Relaxed point defects in Bi2Be3S6 (I-43m)

Each is one defect in a periodic cell, named by the atoms that it adds and removes. Nearby atoms may have rearranged, and its site needn't be the most stable one. Unless it was free, the lattice is the bulk crystal's, which may come from another functional.

F in place of one S atom (Be18Bi12FS35, charge +1), loosely relaxed in r2SCAN+rVV10:
66
Lattice="0 -9.8376 0 0 0 9.8376 -14.7564 -4.9188 4.9188" pbc="T T T"
S -1.159 -3.802 1.228
Bi -2.009 -7.966 1.908
Be -4.934 -9.853 2.478
Bi -6.893 -6.871 2.889
Bi -2.894 -2.951 2.924
S -6.172 -11.026 3.749
S -3.712 -8.665 3.713
S -8.642 -8.576 3.729
S -1.012 -6.362 3.657
S -8.659 -3.739 3.685
S -1.155 -1.199 3.701
S -11.074 -6.102 3.75
Be -9.854 -12.323 4.83
Be -12.306 -9.833 4.816
Be -2.458 -9.866 4.911
Be -7.393 -9.759 4.906
Be -9.809 -7.319 4.917
Be -0.016 -2.489 4.929
S -8.684 -11.057 6.084
S -3.735 -11.059 6.099
S -13.401 -11.044 6.142
S -1.168 -8.725 6.132
S -11.067 -8.64 6.087
S -6.136 -8.619 6.124
S -1.232 -3.767 6.081
S -11.072 -13.422 6.16
S -8.705 -6.064 6.172
Bi -12.896 -6.956 6.89
Bi -2.868 -6.946 6.874
Bi -6.903 -2.975 6.943
Be -0.004 -4.958 7.324
Be -14.689 -9.928 7.39
Be -4.926 -9.847 7.362
Be -9.923 -4.846 7.4
Bi -11.277 -11.284 7.581
Bi -1.984 -2.012 7.822
Bi -7.845 -7.807 7.882
S -6.125 -11.054 8.63
S -3.742 -8.639 8.618
S -1.168 -6.141 8.639
S -11.268 -5.948 8.593
S -13.546 -8.676 8.661
S -6.127 -6.077 8.653
S -8.684 -3.689 8.666
S -3.705 -3.738 8.655
F -13.499 -13.515 9.236
Be -14.601 -12.503 9.84
Be -4.913 -7.371 9.831
Be -2.447 -4.953 9.837
Be -4.918 -2.482 9.837
Be -7.418 -4.905 9.855
Be -12.504 -4.775 9.856
S -13.549 -11.08 11
S -6.119 -8.634 11.037
S -8.681 -6.123 11.02
S -3.697 -6.147 11.044
S -11.094 -3.724 11.033
S -6.134 -3.724 11.041
S -3.743 -11.063 11.051
S -13.629 -6.114 11.053
Bi -7.858 -11.816 11.807
Bi -11.838 -7.797 11.781
Be -9.879 -4.922 12.278
Bi -12.766 -12.744 12.805
S -10.994 -11 13.482
S -13.563 -8.656 13.488

F in place of one S atom (Be18Bi12FS35, charge -1), loosely relaxed in r2SCAN+rVV10:
66
Lattice="0 -9.8376 0 0 0 9.8376 -14.7564 -4.9188 4.9188" pbc="T T T"
S -1.202 -3.785 1.232
Bi -1.955 -7.896 1.911
Be -4.91 -9.832 2.421
Bi -6.924 -6.88 2.9
Bi -2.923 -2.905 2.908
S -10.984 -10.975 3.732
S -6.104 -11.027 3.661
S -3.699 -8.657 3.68
S -8.628 -8.604 3.728
S -1.017 -6.327 3.708
S -8.657 -3.717 3.691
S -1.18 -1.192 3.709
Be -9.827 -12.28 4.936
Be -2.469 -9.851 4.904
Be -12.292 -9.821 4.937
Be -7.344 -9.836 4.883
Be -9.862 -7.33 4.902
S -11.042 -13.5 6.105
S -3.724 -11.056 6.101
S -13.529 -11.043 6.084
S -8.559 -11.037 6.079
S -11.056 -8.553 6.108
S -6.095 -8.627 6.085
S -8.692 -6.087 6.141
S -1.206 -3.758 6.081
S -1.222 -8.705 6.159
Bi -12.81 -6.859 6.864
Bi -2.904 -6.916 6.882
Bi -6.884 -2.938 6.885
Be -14.702 -9.915 7.379
Be -4.914 -9.835 7.353
Be -9.91 -4.856 7.38
Bi -11.674 -11.628 7.789
Bi -7.868 -7.859 7.81
Bi -1.95 -2.003 7.809
S -6.1 -11.041 8.613
S -13.548 -8.66 8.616
S -3.739 -8.628 8.619
S -6.135 -6.12 8.619
S -1.208 -6.123 8.635
S -11.223 -5.924 8.641
S -8.653 -3.696 8.619
S -3.699 -3.724 8.628
F -13.619 -13.623 9.346
Be -14.749 -7.414 9.808
Be -4.927 -7.368 9.819
Be -7.403 -4.908 9.797
Be -2.467 -4.931 9.836
Be -4.903 -2.459 9.806
Be -14.605 -12.496 9.899
Be -12.492 -4.776 9.904
S -3.708 -11.029 10.997
S -6.12 -8.62 11.023
S -8.654 -6.1 11
S -3.706 -6.137 11.038
S -6.112 -3.723 10.99
S -11.094 -13.528 11.072
S -13.552 -11.097 11.081
S -13.626 -6.149 11.061
Bi -7.857 -11.839 11.79
Bi -11.84 -7.853 11.775
Be -14.751 -9.869 12.281
Be -9.868 -4.908 12.26
Bi -12.724 -12.734 12.906
S -13.547 -8.66 13.521
S -11.049 -6.117 13.501

F in place of one S atom (Be18Bi12FS35, atomic moments summing to 0.7 μB), loosely relaxed in r2SCAN+rVV10:
66
Lattice="0 -9.8376 0 0 0 9.8376 -14.7564 -4.9188 4.9188" pbc="T T T"
S -1.188 -3.789 1.229
Bi -1.991 -7.93 1.916
Be -4.914 -9.84 2.433
Bi -6.916 -6.876 2.892
Bi -2.908 -2.914 2.915
S -10.984 -10.978 3.702
S -6.112 -11.025 3.685
S -3.698 -8.664 3.689
S -8.63 -8.589 3.727
S -1.011 -6.35 3.682
S -11.053 -6.092 3.693
S -8.656 -3.714 3.68
S -1.169 -1.19 3.71
Be -9.814 -12.273 4.9
Be -2.465 -9.86 4.913
Be -12.28 -9.811 4.899
Be -7.353 -9.811 4.886
Be -9.842 -7.317 4.904
Be -0.005 -2.49 4.913
S -11.043 -13.471 6.117
S -3.726 -11.061 6.103
S -13.481 -11.034 6.111
S -8.58 -11.026 6.069
S -11.047 -8.563 6.09
S -6.101 -8.618 6.097
S -8.686 -6.073 6.146
S -1.219 -3.763 6.083
S -1.208 -8.717 6.161
Bi -12.846 -6.919 6.862
Bi -2.896 -6.925 6.887
Bi -6.902 -2.943 6.891
Be 0.001 -4.953 7.349
Be -14.705 -9.914 7.381
Be -4.917 -9.839 7.357
Be -9.904 -4.854 7.378
Bi -11.622 -11.616 7.808
Bi -7.849 -7.841 7.828
Bi -1.976 -2.016 7.817
S -6.105 -11.05 8.616
S -13.554 -8.654 8.63
S -3.737 -8.634 8.621
S -6.127 -6.103 8.632
S -1.193 -6.131 8.637
S -11.253 -5.922 8.61
S -8.657 -3.69 8.628
S -3.704 -3.737 8.64
F -13.591 -13.593 9.307
Be -4.923 -7.371 9.823
Be -7.409 -4.906 9.815
Be -2.46 -4.943 9.838
Be -4.908 -2.471 9.816
Be -14.625 -12.511 9.889
Be -12.51 -4.786 9.889
S -13.564 -11.097 11.048
S -3.711 -11.044 11.011
S -6.12 -8.625 11.025
S -8.664 -6.108 11.004
S -3.7 -6.146 11.042
S -11.099 -3.706 11.042
S -6.122 -3.722 11.009
S -13.629 -6.137 11.07
Bi -7.847 -11.816 11.795
Bi -11.825 -7.82 11.793
Be -9.867 -4.903 12.259
Bi -12.725 -12.726 12.857
S -13.555 -8.658 13.513

F in place of one S atom (Be18Bi12FS35, charge +1), relaxed in HSE06:
66
Lattice="0 -9.8376 0 0 0 9.8376 -14.7564 -4.9188 4.9188" pbc="T T T"
S -1.163 -3.818 1.233
Bi -2.029 -7.952 1.925
Be -4.936 -9.852 2.483
Bi -6.916 -6.885 2.883
Bi -2.873 -2.937 2.913
S -0.994 -6.375 3.647
S -6.179 -11.01 3.748
S -3.704 -8.678 3.71
S -8.64 -8.575 3.739
S -11.058 -6.111 3.74
S -8.669 -3.73 3.677
S -1.17 -1.213 3.714
Be -9.848 -12.316 4.825
Be -12.304 -9.825 4.811
Be -2.459 -9.87 4.912
Be -7.402 -9.761 4.912
Be -9.81 -7.322 4.918
Be -0.017 -2.488 4.928
S -8.68 -11.064 6.077
S -13.394 -11.026 6.138
S -3.729 -11.049 6.107
S -1.18 -8.724 6.126
S -11.073 -8.633 6.074
S -6.145 -8.636 6.133
S -1.221 -3.757 6.088
S -11.053 -13.413 6.156
S -8.718 -6.073 6.179
Bi -12.885 -6.973 6.895
Bi -2.849 -6.959 6.895
Bi -6.94 -2.951 6.947
Be -0.007 -4.955 7.324
Be -14.687 -9.927 7.391
Be -4.925 -9.849 7.361
Be -9.92 -4.846 7.398
Bi -11.253 -11.262 7.504
Bi -1.997 -2.027 7.804
Bi -7.824 -7.787 7.859
S -6.11 -11.06 8.627
S -3.755 -8.636 8.612
S -1.174 -6.129 8.628
S -11.276 -5.928 8.588
S -13.559 -8.678 8.664
S -6.13 -6.082 8.669
S -8.679 -3.705 8.661
S -3.7 -3.733 8.669
F -13.51 -13.524 9.262
Be -4.913 -7.374 9.832
Be -2.444 -4.955 9.836
Be -4.916 -2.484 9.839
Be -14.607 -12.508 9.852
Be -7.417 -4.906 9.856
Be -12.511 -4.778 9.867
S -13.563 -11.09 11.013
S -6.105 -8.632 11.043
S -3.689 -6.154 11.027
S -13.631 -6.122 11.049
S -8.671 -6.113 11.027
S -11.101 -3.739 11.041
S -6.137 -3.721 11.027
S -3.758 -11.065 11.059
Bi -7.841 -11.835 11.826
Bi -11.844 -7.783 11.803
Be -9.875 -4.924 12.279
Bi -12.75 -12.718 12.793
S -11 -11.002 13.497
S -13.562 -8.663 13.483

F in place of one S atom (Be18Bi12FS35, atomic moments summing to 0.7 μB), relaxed in HSE06:
66
Lattice="0 -9.8376 0 0 0 9.8376 -14.7564 -4.9188 4.9188" pbc="T T T"
S -1.192 -3.806 1.237
Bi -2.006 -7.919 1.928
Be -4.915 -9.839 2.435
Bi -6.929 -6.886 2.877
Bi -2.898 -2.905 2.904
S -10.984 -10.976 3.71
S -6.118 -11.011 3.681
S -3.697 -8.675 3.687
S -8.625 -8.587 3.742
S -0.995 -6.361 3.674
S -11.037 -6.098 3.691
S -8.664 -3.707 3.67
S -1.182 -1.205 3.726
Be -9.808 -12.267 4.889
Be -2.469 -9.862 4.912
Be -12.276 -9.806 4.894
Be -7.355 -9.813 4.889
Be -9.843 -7.321 4.909
Be -0.006 -2.496 4.912
S -11.02 -13.462 6.107
S -13.471 -11.015 6.106
S -8.577 -11.033 6.061
S -3.728 -11.049 6.106
S -11.051 -8.563 6.083
S -6.106 -8.633 6.102
S -1.207 -3.761 6.09
S -1.223 -8.713 6.151
S -8.701 -6.079 6.154
Bi -12.836 -6.936 6.873
Bi -2.882 -6.939 6.906
Bi -6.917 -2.928 6.911
Be -14.701 -9.918 7.38
Be -4.918 -9.839 7.358
Be 0 -4.953 7.352
Be -9.908 -4.852 7.376
Bi -11.612 -11.602 7.752
Bi -7.825 -7.822 7.81
Bi -1.987 -2.031 7.797
S -6.093 -11.055 8.611
S -13.564 -8.658 8.629
S -3.751 -8.629 8.618
S -6.13 -6.106 8.645
S -1.197 -6.12 8.635
S -11.267 -5.903 8.601
S -8.656 -3.702 8.624
S -3.697 -3.732 8.654
F -13.595 -13.592 9.333
Be -4.924 -7.37 9.825
Be -7.408 -4.904 9.814
Be -2.458 -4.943 9.84
Be -4.908 -2.471 9.815
Be -14.628 -12.513 9.899
Be -12.515 -4.785 9.898
S -3.727 -11.047 11.014
S -6.107 -8.621 11.03
S -8.659 -6.094 11.007
S -3.698 -6.148 11.028
S -6.126 -3.717 10.994
S -13.575 -11.105 11.059
S -13.628 -6.148 11.06
S -11.108 -3.718 11.054
Bi -7.827 -11.834 11.806
Bi -11.842 -7.81 11.808
Be -9.866 -4.904 12.26
Bi -12.704 -12.704 12.85
S -13.549 -8.667 13.507

F in place of one S atom (Be18Bi12FS35, charge -1), loosely relaxed in HSE06:
66
Lattice="0 -9.8376 0 0 0 9.8376 -14.7564 -4.9188 4.9188" pbc="T T T"
S -1.207 -3.796 1.234
Bi -1.965 -7.881 1.938
Be -4.907 -9.833 2.417
Bi -6.939 -6.888 2.879
Bi -2.9 -2.894 2.894
S -10.987 -10.975 3.741
S -6.104 -11.015 3.653
S -3.69 -8.672 3.672
S -8.619 -8.597 3.741
S -1.003 -6.335 3.698
S -8.665 -3.705 3.676
S -1.189 -1.202 3.728
Be -9.828 -12.275 4.936
Be -2.471 -9.854 4.909
Be -12.289 -9.819 4.943
Be -7.338 -9.835 4.879
Be -9.86 -7.327 4.905
S -11.025 -13.496 6.092
S -13.522 -11.02 6.079
S -8.551 -11.033 6.06
S -3.722 -11.047 6.107
S -6.097 -8.638 6.092
S -11.053 -8.543 6.096
S -8.7 -6.089 6.146
S -1.196 -3.761 6.088
S -1.241 -8.696 6.155
Bi -12.795 -6.877 6.87
Bi -2.897 -6.926 6.903
Bi -6.908 -2.924 6.898
Be -14.692 -9.92 7.37
Be -4.915 -9.837 7.356
Be -9.92 -4.845 7.368
Bi -11.673 -11.637 7.779
Bi -7.843 -7.838 7.785
Bi -1.972 -2.03 7.786
S -6.087 -11.048 8.608
S -13.561 -8.649 8.606
S -3.751 -8.624 8.617
S -6.138 -6.124 8.633
S -1.215 -6.114 8.635
S -11.236 -5.902 8.629
S -8.649 -3.704 8.612
S -3.694 -3.723 8.643
F -13.655 -13.652 9.388
Be -14.746 -7.42 9.812
Be -4.927 -7.37 9.821
Be -7.405 -4.904 9.792
Be -2.465 -4.934 9.84
Be -4.904 -2.462 9.806
Be -14.609 -12.499 9.906
Be -12.503 -4.773 9.908
S -3.718 -11.039 11
S -6.108 -8.616 11.026
S -8.651 -6.086 11
S -3.7 -6.145 11.026
S -6.119 -3.717 10.976
S -13.569 -11.109 11.096
S -13.617 -6.164 11.056
S -11.107 -3.704 11.082
Bi -7.836 -11.851 11.803
Bi -11.849 -7.839 11.793
Be -14.749 -9.873 12.287
Be -9.869 -4.902 12.259
Bi -12.698 -12.709 12.895
S -13.54 -8.668 13.514
S -11.03 -6.12 13.498
